Relaxed point defects in Tm11Sb2Te20 (P2/m)

Each is one defect in a periodic cell, named by the atoms that it adds and removes. Nearby atoms may have rearranged, and its site needn't be the most stable one. Unless it was free, the lattice is the bulk crystal's, which may come from another functional.

One Te vacancy (Sb6Te59Tm33), relaxed in r2SCAN:
98
Lattice="-9.9274 0 7.0196 22.3107 0 -0.0059 0 21.5248 0" pbc="T T T"
Tm 11.085 6.472 0.018
Tm 18.619 6.457 0.009
Tm 11.085 15.053 0.018
Tm 18.619 15.068 0.009
Te 4.97 0 1.737
Te 12.402 0 1.712
Te 19.849 0 1.723
Te 1.227 2.125 1.748
Te 16.104 2.135 1.737
Te 12.374 4.318 1.719
Te 1.254 6.439 1.73
Te 8.674 6.416 1.716
Te 16.118 6.431 1.715
Te 5.002 8.602 1.737
Te 12.411 8.596 1.736
Te 5.002 12.923 1.737
Te 12.411 12.929 1.736
Te 1.254 15.085 1.73
Te 8.674 15.109 1.716
Te 16.118 15.093 1.715
Te 12.374 17.207 1.719
Te 1.227 19.4 1.748
Te 16.104 19.39 1.737
Te 8.661 2.137 1.75
Te -2.479 4.317 1.762
Te 4.949 4.315 1.764
Te -2.427 8.646 1.773
Te 8.685 10.762 1.761
Te 16.079 10.762 1.754
Te -2.427 12.879 1.773
Te -2.479 17.208 1.762
Te 4.949 17.21 1.764
Te 8.661 19.388 1.75
Tm 2.477 0 3.506
Tm 9.909 0 3.488
Tm 17.349 0 3.49
Tm -1.247 2.142 3.505
Tm 6.197 2.144 3.504
Tm 13.63 2.142 3.477
Tm 2.448 4.305 3.454
Tm 9.916 4.312 3.504
Tm 17.35 4.318 3.494
Tm 13.62 6.434 3.492
Tm -1.243 6.462 3.515
Tm 6.266 6.451 3.462
Sb 9.931 8.738 3.519
Sb 17.294 8.716 3.508
Tm 6.249 10.762 3.526
Tm 13.622 10.762 3.493
Sb 9.931 12.787 3.519
Sb 17.294 12.809 3.508
Tm -1.243 15.063 3.515
Tm 6.266 15.074 3.462
Tm 13.62 15.091 3.492
Tm 2.448 17.22 3.454
Tm 9.916 17.212 3.504
Tm 17.35 17.206 3.494
Tm -1.247 19.382 3.505
Tm 6.197 19.381 3.504
Tm 13.63 19.383 3.477
Sb 2.66 8.606 3.626
Sb 2.66 12.919 3.626
Tm -1.517 10.762 3.732
Te -3.716 2.132 5.248
Te 11.161 2.134 5.234
Te 3.717 2.156 5.245
Te 0.018 4.318 5.248
Te 14.873 4.293 5.237
Te 0.018 17.207 5.248
Te 14.873 17.232 5.237
Te -3.716 19.393 5.248
Te 3.717 19.369 5.245
Te 11.161 19.39 5.234
Te -0.019 0 5.272
Te 7.418 0 5.27
Te 14.848 0 5.251
Te 7.432 4.325 5.255
Te -3.741 6.424 5.283
Te 11.148 6.414 5.282
Te 3.693 6.54 5.259
Te -0.027 8.631 5.27
Te 7.432 8.591 5.276
Te 14.824 8.585 5.266
Te 3.821 10.762 5.314
Te 11.168 10.762 5.257
Te -0.027 12.894 5.27
Te 7.432 12.933 5.276
Te 14.824 12.94 5.266
Te 3.693 14.985 5.259
Te -3.741 15.101 5.283
Te 11.148 15.11 5.282
Te 7.432 17.199 5.255
Te -3.854 10.762 5.377
Tm -2.491 0 7.011
Tm 4.948 0 7.005
Tm 12.381 0 6.99
Tm -6.216 6.418 6.999
Tm -6.216 15.106 6.999
